Relaxed structures: Fm-3m TaN(100) on Fm-3m TaC(100)

1 cell of TaN(100) on 1 of TaC(100), with [01-1] along [011]; the film is strained by +1.5% and +1.5% in the plane and −0.3% along its normal. The learned potential PET-MAD placed the film on the substrate, for up to three pairs of terminations. DFT then relaxed up to 6 Å on each side of the interface, with the rest of the substrate held and the rest of the film rigid, and the same atoms of each slab alone.

The interface (6 C, 6 N and 12 Ta atoms), relaxed in r2SCAN+rVV10:
24
Lattice="3.1504 0 0 0 3.1504 0 0 0 38.4" pbc="T T F"
C 0.004 0.003 6.882
Ta 1.579 1.579 7.105
Ta 0 0 9.242
C 1.576 1.576 9.163
C 0 0 11.414
Ta 1.575 1.575 11.414
C 1.572 1.573 13.617
Ta 3.149 3.148 13.673
Ta 1.576 1.572 15.845
C 3.149 3.147 15.857
Ta 3.13 3.144 18.001
C 1.566 1.569 18.116
N 0.035 3.149 20.218
Ta 1.602 1.571 20.347
Ta 2.849 3.102 22.399
N 1.285 1.526 22.627
N 2.998 3.112 24.572
Ta 1.461 1.537 24.835
Ta 2.581 3.109 26.811
N 0.993 1.536 26.974
N 2.699 3.127 28.992
Ta 1.123 1.545 29.219
Ta 2.587 3.078 31.136
N 1.016 1.507 31.483

The strained slab of Fm-3m TaN(100) alone (6 N and 6 Ta atoms), relaxed in r2SCAN+rVV10:
12
Lattice="3.1504 0 0 0 3.1504 0 0 0 25.6" pbc="T T F"
N 0.056 2.891 7.075
Ta 1.639 1.314 7.46
Ta 3.082 2.892 9.387
N 1.5 1.317 9.59
N 0.047 2.902 11.572
Ta 1.653 1.327 11.872
Ta 2.78 2.853 13.829
N 1.192 1.28 13.992
N 2.897 2.871 16.009
Ta 1.321 1.289 16.237
Ta 2.785 2.822 18.154
N 1.214 1.252 18.5
